Relaxed surfaces of Ba3LaMn2AgO9 (P321)

Miller indices refer to the conventional cell with roughly a = 9.8 Å, c = 8.3 Å. A slab's termination, or an adsorbate's site, needn't be the most stable one. Unless it was free, the lattice is the bulk crystal's, which may come from another functional.

A (11-20) slab (9 Ag, 27 Ba, 9 La, 18 Mn and 81 O atoms), relaxed in r2SCAN with the first 48 atoms held:
144
Lattice="8.324 0 0 0 17.0166 0 0 0 29.0283" pbc="T T F"
La 0 2.912 12.812
Ba 4.162 2.867 12.838
La 0 14.105 12.812
Ba 4.162 14.15 12.838
O 0.302 5.978 12.928
La 0 8.508 12.944
Ba 4.162 8.508 12.892
O 8.022 11.038 12.928
O 4.05 5.74 12.958
O 4.274 11.276 12.958
O 4.162 0 13.086
O 6.528 1.39 13.62
O 6.407 4.43 13.603
O 1.917 12.586 13.603
O 1.796 15.627 13.62
O 1.796 1.451 13.727
O 6.528 15.565 13.727
O 6.407 7.064 13.863
O 1.917 9.952 13.863
Ag 0 0 14.494
Mn 2.854 0 14.494
Mn 5.47 0 14.494
Ag 2.164 5.672 14.494
Mn 5.014 5.672 14.494
Mn 7.624 5.672 14.494
Mn 0.7 11.344 14.494
Mn 3.31 11.344 14.494
Ag 6.16 11.344 14.494
O 0.302 4.163 15.011
O 8.022 12.854 15.011
O 4.162 1.219 15.197
O 4.05 4.308 15.202
O 4.274 12.708 15.202
O 4.162 15.798 15.197
O 4.05 6.968 15.32
O 4.274 10.049 15.32
O 0.302 6.875 15.542
O 8.022 10.141 15.542
Ba 6.193 2.836 15.961
O 6.407 5.522 16.014
O 1.917 11.495 16.014
Ba 2.131 14.181 15.961
O 6.528 0.062 16.134
O 1.796 16.955 16.134
Ba 2.131 2.689 16.216
Ba 6.193 8.361 16.216
Ba 2.131 8.656 16.216
Ba 6.193 14.328 16.216
O 4.134 2.812 7.863
O 4.192 14.213 7.863
O 8.109 2.551 8.029
Ba 4.066 5.723 8.011
Ba 4.259 11.294 8.012
O 0.214 14.437 8.028
Ba 4.164 0.002 8.123
Ag 6.125 2.751 8.083
O 4.162 8.509 8.053
Ag 2.201 14.264 8.084
La 0.081 5.484 8.324
La 8.245 11.54 8.324
La 0.002 -0.001 8.587
O 1.759 7.071 8.703
O 6.565 9.948 8.702
O 1.92 4.088 8.752
O 6.516 6.927 8.756
O 1.809 10.093 8.756
O 6.399 12.929 8.757
O 1.939 1.348 8.937
O 6.39 15.67 8.935
Mn 5.481 8.472 9.45
Mn 3.354 2.852 9.511
Mn 2.844 8.547 9.45
Mn 4.97 14.168 9.511
Mn 0.759 2.78 9.612
Ag 0.001 8.513 9.584
Mn 7.565 14.234 9.613
O 4.291 4.238 10.157
O 8.079 4.274 10.236
O 4.145 7.29 10.164
O 4.179 9.728 10.165
O 0.241 12.74 10.243
O 4.03 12.784 10.157
O 4.34 1.541 10.262
O 3.987 15.481 10.261
O 8.094 1.491 10.539
O 0.235 15.523 10.534
O 1.985 2.928 11.083
O 1.814 8.482 11.132
O 6.511 8.535 11.132
O 6.339 14.092 11.084
Ba 2.197 5.688 11.164
Ba 6.127 11.33 11.164
Ba 6.164 5.797 11.337
Ba 2.16 11.22 11.338
Ba 2.197 0.112 11.371
Ba 6.129 16.905 11.371
O 8.132 2.665 17.709
O 0.191 14.356 17.709
Ba 4.162 0 17.846
La 0.003 5.65 17.806
Ba 4.152 5.645 17.769
Ba 4.172 11.372 17.768
La 8.32 11.366 17.806
O 4.366 2.787 17.947
O 4.162 8.508 17.926
O 3.958 14.23 17.947
La 0 0 17.98
O 1.989 4.104 18.56
O 1.779 7.11 18.569
O 6.545 9.906 18.569
O 6.336 12.913 18.559
O 6.521 7.005 18.676
O 1.803 10.012 18.676
O 1.991 1.456 18.753
O 6.332 15.561 18.754
Ag 6.19 2.736 19.402
Mn 0.714 2.841 19.351
Mn 2.86 8.498 19.386
Mn 5.464 8.518 19.386
Mn 7.61 14.176 19.35
Ag 2.133 14.282 19.402
Mn 3.357 2.837 19.513
Mn 4.967 14.179 19.513
O 8.025 4.424 19.875
O 0.3 12.594 19.874
O 4.143 7.235 20.041
O 4.182 9.781 20.041
O 8.001 1.421 20.06
O 0.323 15.597 20.061
O 4.266 4.273 20.219
O 4.059 12.743 20.219
O 4.27 1.471 20.322
O 4.054 15.545 20.323
O 1.926 2.923 20.832
Ba 2.112 5.595 20.841
Ba 6.213 11.422 20.84
O 6.398 14.093 20.832
Ag 0 8.508 20.861
Ba 6.116 5.828 20.989
O 1.997 8.489 21.016
O 6.327 8.527 21.016
Ba 2.208 11.188 20.988
Ba 2.091 0.303 21.095
Ba 6.233 16.714 21.095

A (10-10) slab (6 Ag, 18 Ba, 6 La, 12 Mn and 54 O atoms), relaxed in r2SCAN:
96
Lattice="8.324 0 0 0 9.8245 0 0 0 32.7082" pbc="T T F"
O 3.755 8.938 7.971
O 6.312 0.833 8.299
O 8.241 4.724 8.346
Mn 4.786 0.004 9.09
Ag 1.962 9.266 9.067
Ba 6.319 3.181 9.243
Ba 1.962 3.269 9.151
O 6.388 8.359 9.249
O 3.943 1.555 9.31
La 8.206 6.578 9.353
Ba 4.225 6.719 9.356
Mn 7.404 0.117 9.548
O 0.174 1.635 9.745
O 0.383 8.926 10.469
O 1.869 5.774 10.6
O 4.013 9.002 10.568
O 6.477 5.713 10.694
O 4.174 4.221 10.752
O 6.477 0.667 10.979
O 1.811 3.273 11.92
Ba 4.154 1.607 12.02
Mn 2.856 4.898 11.989
O 6.534 3.321 12.123
Mn 5.455 4.902 12.07
O 4.14 6.322 12.061
Ba 6.144 8.12 12.057
La 0.029 1.606 12.175
Ag 8.32 4.925 12.158
Ba 2.121 8.109 12.281
O 4.135 4.172 13.241
O 1.776 5.659 13.473
O 6.472 5.777 13.496
O 1.917 0.634 13.591
O 4.26 8.988 13.654
O 8.012 8.78 13.794
O 8.032 1.57 14.771
Ba 2.155 3.194 14.761
O 4.281 1.531 14.871
Ba 6.166 3.444 14.912
Mn 3.316 0.003 14.95
Ag 6.164 0.013 14.986
Ba 4.142 6.545 14.951
Mn 0.709 9.816 14.989
La 8.318 6.595 15.058
O 1.923 8.291 15.114
O 1.947 0.886 16.207
O 0.278 4.377 16.205
O 4.296 9.112 16.313
O 4.029 4.199 16.398
O 6.377 5.797 16.502
O 8.047 9.291 16.503
O 6.403 3.378 17.596
La 0.007 1.681 17.653
Ag 2.162 4.924 17.723
Mn 7.617 4.903 17.718
Ba 4.184 1.634 17.755
Mn 5.01 4.916 17.759
O 4.045 6.443 17.84
Ba 2.16 8.357 17.795
O 0.294 6.483 17.931
Ba 6.171 8.106 17.947
O 0.315 3.868 18.914
O 4.068 4.076 19.057
O 6.411 5.547 19.119
O 6.551 0.747 19.235
O 1.854 0.865 19.214
O 4.192 9.085 19.468
Ba 6.205 3.197 20.427
La 8.296 6.52 20.532
Ag 0.006 0.015 20.555
O 4.186 1.41 20.648
O 1.793 8.234 20.585
Mn 2.872 9.815 20.639
Ba 2.183 3.208 20.651
Ba 4.172 6.519 20.688
Mn 5.47 9.81 20.72
O 6.515 8.187 20.789
O 1.847 5.579 21.726
O 1.85 0.802 22.015
O 4.152 9.133 21.956
O 6.459 0.863 22.109
O 4.313 4.092 22.142
O 7.943 4.011 22.242
O 8.152 6.547 22.96
Mn 0.924 5.029 23.159
La 0.121 1.667 23.357
Ba 4.101 1.807 23.352
O 4.383 6.468 23.4
O 1.939 3.448 23.46
Ba 2.008 8.095 23.463
Ag 6.365 4.353 23.643
Mn 3.542 4.917 23.621
Ba 6.365 8.182 23.557
O 2.014 5.747 24.408
O 0.086 9.637 24.364
O 4.573 4.025 24.739

A (01-11) slab (6 Ag, 18 Ba, 6 La, 12 Mn and 54 O atoms), relaxed in r2SCAN with the first 35 atoms held:
96
Lattice="9.8245 0 0 -4.9123 11.903 0 0 0 27.4205" pbc="T T F"
O 3.392 2.346 11.593
Ba 1.655 10.781 11.845
O -3.377 10.789 11.995
O 3.864 4.865 12.233
O -1.64 7.033 12.202
Ba 3.19 7.417 12.296
O 5.803 1.566 12.356
Mn 4.912 3.304 12.358
La 1.681 3.74 12.911
O 6.478 4.224 12.86
Mn 0 7.817 12.915
O 4.085 9.911 12.853
O -0.704 9.603 12.998
O 0.874 6.084 13.131
Ag 0 0.253 13.295
Ba 3.445 0.276 13.318
O -0.518 2.634 13.57
Ba -3.31 8.732 13.85
O 1.408 8.732 13.85
O 4.395 2.926 14.13
Ba -1.467 5.284 14.382
Ag 4.912 5.307 14.405
O 0.874 11.38 14.57
O -0.704 7.86 14.703
O 1.566 1.337 14.84
La 6.594 1.821 14.789
O 4.085 7.552 14.847
Mn 0 9.647 14.785
Mn 0 2.256 15.342
O 0.891 3.995 15.344
Ba 3.19 10.047 15.405
O 8.776 0.696 15.467
O -1.64 10.43 15.498
O 6.448 6.675 15.705
Ba 1.655 6.683 15.855
O 1.467 3.055 8.106
Ba 6.682 2.969 8.158
O 1.132 9.766 8.183
Ag 0.015 11.559 8.216
Ba 3.356 11.35 8.534
O -0.863 2.183 8.656
O 4.213 1.68 8.811
O 0.903 5.534 8.881
Mn 0.136 3.75 8.967
La 1.689 7.813 9.042
O 6.531 7.398 9.072
Ba 3.22 4.272 9.415
O 3.939 6.815 9.378
O -4.108 10.047 9.405
O -1.686 4.558 9.613
Mn 5.063 8.245 9.565
Ba 1.716 0.923 9.724
O 6.519 0.899 9.783
O 3.433 9.269 10.16
Ba -1.715 9.303 10.399
Mn 4.938 1.467 10.488
O 5.537 3.423 10.492
O 0.781 3.391 10.668
O -0.702 11.742 10.736
La 6.598 5.767 10.829
Ag -0.048 5.784 10.916
O 4.213 11.827 10.924
O 0.754 8.168 11.197
Mn 4.91 10.19 11.235
Ba 8.14 2.39 11.289
O 5.554 8.212 11.295
O 8.315 3.217 16.138
O 5.553 9.261 16.388
Ba 3.143 3.181 16.522
Mn 4.901 7.283 16.472
O 0.767 9.327 16.535
O 4.199 5.643 16.794
Ag 0.096 11.588 16.771
O -0.692 5.747 16.907
La -3.251 11.721 16.885
O 5.827 2.148 17.06
O 0.631 2.134 17.164
Mn 0.029 4.113 17.239
Ba -1.684 8.186 17.299
O 3.449 8.206 17.577
Ba 6.647 4.766 17.772
O 1.59 4.751 17.886
O 3.452 0.931 17.963
Mn 5.097 9.232 18.123
Ba 8.286 1.393 18.344
O 5.737 7.434 18.273
O 4 10.703 18.265
Mn 4.961 1.655 18.591
O -3.244 10.067 18.586
La 1.767 9.621 18.691
O -0.881 3.96 18.821
O 5.932 0.124 18.978
O 4.808 3.267 19.188
Ba 3.272 6.019 19.213
Ag -0.039 5.918 19.465
O 1.161 7.7 19.517

A (10-11) slab (6 Ag, 18 Ba, 6 La, 12 Mn and 54 O atoms, net moment 2 μB), relaxed in r2SCAN with the first 37 atoms held:
96
Lattice="9.8245 0 0 4.9123 11.903 0 0 0 28.3272" pbc="T T F"
O 1.048 1.118 11.998
Ba 8.169 6.683 11.954
O 3.377 6.832 11.965
Ba 6.38 3.257 12.464
Ag 9.825 3.28 12.488
O 8.951 9.393 12.612
O 10.533 5.574 12.881
Ag 9.825 11.642 12.924
La 13.187 11.642 12.924
O 5.621 5.808 12.966
O 4.039 1.989 13.236
Ag 4.912 8.102 13.36
Ba 11.292 8.125 13.384
O 8.289 4.55 13.883
Ba 3.257 4.699 13.894
O 5.96 10.264 13.85
O 6.552 1.04 14.164
Mn 9.825 5.273 14.524
O 13.171 9.623 14.477
Ba 1.722 1.125 14.55
O 10.651 3.673 14.741
O 8.934 7.135 14.652
Mn 4.912 1.735 14.964
O 5.616 3.521 15.046
La 8.143 9.561 14.96
O 9.058 11.861 15.223
O 9.194 0.048 15.304
O 11.345 6.355 15.415
Mn 4.912 10.105 15.408
Ba 6.635 5.992 15.47
O 5.43 8.325 15.747
O 3.505 2.65 15.899
Ba 8.223 2.65 15.899
O 10.342 8.878 16.051
Ba 11.547 11.211 16.328
Mn 9.825 7.098 16.39
O 6.433 10.848 16.383
O 13.191 10.756 7.982
O 6.292 4.412 8.057
Ba 6.475 7.304 8.518
Mn 4.786 11.363 8.729
O 8.887 1.434 8.762
O 5.611 9.802 8.756
O 9.17 6.089 8.982
La 8.289 3.714 9.053
Mn 9.7 7.866 9.116
O 10.54 9.521 9.082
Ba 6.497 0.182 9.251
O 4.355 6.028 9.374
O 1.441 0.57 9.464
Mn 5.2 4.293 9.481
O 5.269 2.492 9.647
Ba 13.105 8.804 9.88
O 8.331 8.701 9.988
O 10.445 3.112 10.176
Mn 9.85 1.35 10.41
Ba 11.581 5.415 10.421
O 6.534 4.995 10.487
O 14.068 11.356 10.49
O 9.118 11.416 10.695
La 3.181 1.704 10.836
O 10.589 7.833 10.883
Mn 9.854 9.653 10.89
O 5.738 7.682 11.025
O 4.04 4.232 11.129
Ba 6.673 10.282 11.18
Mn 4.886 6.101 11.313
O 8.251 1.806 11.378
O 11.497 10.345 11.62
O 9.156 5.267 16.443
O 4.074 5.294 16.712
O 5.656 1.754 16.773
La 12.937 7.643 16.781
Mn 4.879 3.519 16.883
O 0.87 1.578 17.106
O 13.853 10.093 17.156
Mn 0.011 0.005 17.3
O 8.299 7.803 17.274
Ba 11.509 4.11 17.384
O 6.454 4.301 17.675
Ba 3.333 0.627 17.898
O 8.252 0.668 17.941
O 10.74 6.869 17.973
Ag 9.634 9.285 18.386
O 4.116 3.12 18.482
Ba 6.277 8.955 18.457
Ag 5.109 5.904 18.63
La 8.491 5.665 18.82
O 3.972 7.779 18.84
O 10.598 11.075 18.948
O 5.581 11.569 19.01
Ba 6.615 2.236 19.258
O 8.94 3.572 19.475
Ag 9.919 1.716 19.591
Ba 12.903 10.351 19.574
O 6.731 6.638 19.724

A (01-11) slab (12 Ag, 36 Ba, 12 La, 24 Mn and 108 O atoms), relaxed in r2SCAN with the first 68 atoms held:
192
Lattice="9.8245 0 0 0 23.8059 0 0 0 27.7001" pbc="T T F"
Ba 1.655 10.781 11.845
Ba 6.567 22.684 11.845
O 6.448 10.789 11.995
O 1.535 22.692 11.995
O 3.864 4.865 12.233
O 8.184 7.033 12.202
O 8.776 16.768 12.233
O 3.272 18.936 12.202
Ba 3.19 7.417 12.296
Ba 8.102 19.32 12.296
O 5.803 1.566 12.356
Mn 4.912 3.304 12.358
O 0.891 13.468 12.356
Mn 0 15.207 12.358
La 1.681 3.74 12.911
O 6.478 4.224 12.86
Mn 0 7.817 12.915
O 4.085 9.911 12.853
La 6.594 15.643 12.911
O 1.566 16.127 12.86
Mn 4.912 19.72 12.915
O 8.998 21.814 12.853
O 9.121 9.603 12.998
O 4.208 21.506 12.998
O 0.874 6.084 13.131
O 5.786 17.987 13.131
Ag 0 0.253 13.295
Ba 3.445 0.276 13.318
Ag 4.912 12.156 13.295
Ba 8.357 12.179 13.318
O 9.307 2.634 13.57
O 4.395 14.537 13.57
O 1.408 8.732 13.85
Ba 6.514 8.732 13.85
Ba 1.602 20.635 13.85
O 6.32 20.635 13.85
O 4.395 2.926 14.13
O 9.307 14.829 14.13
Ag 4.912 5.307 14.405
Ba 8.357 5.284 14.382
Ag 0 17.21 14.405
Ba 3.445 17.187 14.382
O 0.874 11.38 14.57
O 5.786 23.283 14.57
O 9.121 7.86 14.703
O 4.208 19.763 14.703
O 1.566 1.337 14.84
La 6.594 1.821 14.789
O 4.085 7.552 14.847
Mn 0 9.647 14.785
O 6.478 13.24 14.84
La 1.681 13.724 14.789
O 8.998 19.455 14.847
Mn 4.912 21.55 14.785
Mn 0 2.256 15.342
O 0.891 3.995 15.344
Mn 4.912 14.159 15.342
O 5.803 15.898 15.344
Ba 3.19 10.047 15.405
Ba 8.102 21.95 15.405
O 8.776 0.696 15.467
O 8.184 10.43 15.498
O 3.864 12.599 15.467
O 3.272 22.333 15.498
O 6.448 6.675 15.705
O 1.535 18.578 15.705
Ba 1.655 6.683 15.855
Ba 6.567 18.586 15.855
O 1.483 3.047 8.118
Ba 6.696 2.966 8.152
O 1.111 9.77 8.193
Ag 9.762 11.556 8.226
O 6.104 21.652 8.165
Ag 4.966 23.442 8.22
Ba 3.245 11.423 8.49
O 4.814 14.211 8.499
Ba 8.303 23.26 8.529
O 8.975 2.178 8.66
O 5.933 17.354 8.724
O 4.238 1.669 8.796
O 0.913 5.524 8.883
O 8.937 13.507 8.88
Mn 0.15 3.748 8.975
La 1.694 7.827 9.034
La 6.678 19.726 9.018
O 6.533 7.396 9.075
Mn 4.96 15.817 9.104
O 1.669 19.301 9.111
Ba 3.237 4.28 9.404
O 3.939 6.821 9.372
O 5.724 10.046 9.418
Ba 8.283 16.06 9.359
O 8.918 18.656 9.44
O 0.819 21.933 9.414
O 8.15 4.554 9.614
Mn 5.064 8.253 9.559
Mn 0.186 20.126 9.583
Ba 1.739 0.921 9.719
O 3.45 16.536 9.732
O 6.537 0.891 9.78
O 1.584 12.714 9.815
Ba 6.636 12.699 9.925
O 3.434 9.282 10.143
O 8.362 21.145 10.141
Ba 8.13 9.288 10.391
Ba 3.21 21.194 10.408
Mn 4.949 1.465 10.477
O 5.553 3.423 10.49
Mn 0.025 13.349 10.463
O 0.631 15.333 10.536
O 5.828 15.322 10.632
O 0.789 3.387 10.681
O 4.225 23.638 10.726
La 6.604 5.771 10.821
O 9.125 11.719 10.796
La 1.658 17.638 10.817
Ag 9.782 5.788 10.912
O 4.197 11.832 10.909
Ag 5 17.773 10.939
O 9.13 23.719 10.922
O 0.756 8.158 11.198
Mn 4.894 10.186 11.225
Ba 3.144 14.281 11.178
O 5.677 20.048 11.164
Mn 0.006 22.087 11.238
Ba 8.142 2.387 11.283
O 5.545 8.215 11.293
O 0.651 20.102 11.316
O 3.416 2.335 11.536
O 8.314 14.248 11.561
O 3.402 15.118 16.139
O 8.328 3.226 16.164
Ba 3.229 3.173 16.417
O 5.563 9.265 16.385
O 0.633 21.152 16.407
Mn 4.918 7.28 16.463
O 0.765 9.319 16.536
Ba 8.057 15.085 16.522
Mn 9.806 19.18 16.475
O 5.668 21.209 16.502
O 4.218 5.648 16.778
Ag 0.088 11.594 16.761
O 9.109 17.535 16.791
Ag 4.869 23.578 16.788
La 6.571 11.728 16.883
O 4.213 17.648 16.904
La 1.691 23.595 16.879
O 5.701 2.173 17.019
O 9.137 5.728 16.974
O 0.915 14.046 17.067
O 0.64 2.137 17.21
Mn 0.037 4.096 17.223
O 5.543 14.034 17.164
Mn 4.937 16.017 17.238
Ba 8.122 8.172 17.292
Ba 3.217 20.079 17.309
O 3.449 8.222 17.559
O 8.346 20.084 17.558
Ba 1.724 16.667 17.775
O 1.625 4.669 17.92
O 6.496 16.653 17.885
Ba 6.651 4.639 17.981
O 8.362 12.83 17.969
O 3.238 1.006 18.086
Mn 5.098 9.24 18.118
Mn 0.152 21.113 18.141
Ba 8.149 1.281 18.296
O 5.731 7.433 18.286
O 4.005 10.71 18.261
Ba 3.371 13.306 18.341
O 0.811 19.321 18.282
O 8.851 22.545 18.328
O 6.581 10.066 18.589
Mn 0.048 13.55 18.596
O 1.621 21.971 18.625
Mn 5.062 1.812 18.725
La 1.765 9.64 18.682
La 6.607 21.54 18.666
O 5.825 0.037 18.817
O 4.025 15.859 18.821
O 9.15 3.891 18.904
O 4.062 3.382 19.04
O 1.021 12.013 18.976
Ba 3.391 6.106 19.172
O 9.727 15.155 19.203
Ba 8.157 17.943 19.21
Ba 1.784 2.594 19.548
Ag 0.053 5.924 19.48
O 1.191 7.714 19.535
Ag 4.85 17.81 19.474
O 6.024 19.597 19.507
O 6.394 2.514 19.582
